Relaxed structures: AlSb/InSb on InAs0.4375Sb0.5625(001)

Each layer is strained to the substrate's lattice, and an alloy is one quasirandom cell.

A superlattice of the two layers (Al6In6Sb12), relaxed in r2SCAN:
24
Lattice="4.4788 0 0 0 4.4788 0 0 0 38.1858" pbc="T T T"
Al 0 0 0.702
Sb 2.239 0 2.204
Al 2.239 2.239 3.704
Sb 0 2.239 5.204
Al 0 0 6.703
Sb 2.239 0 8.201
Al 2.239 2.239 9.699
Sb 0 2.239 11.196
Al 0 0 12.694
Sb 2.239 0 14.191
Al 2.239 2.239 15.69
Sb 0 2.239 17.167
In 0 0 18.864
Sb 2.239 0 20.545
In 2.239 2.239 22.228
Sb 0 2.239 23.912
In 0 0 25.596
Sb 2.239 0 27.28
In 2.239 2.239 28.966
Sb 0 2.239 30.651
In 0 0 32.337
Sb 2.239 0 34.023
In 2.239 2.239 35.708
Sb 0 2.239 37.407
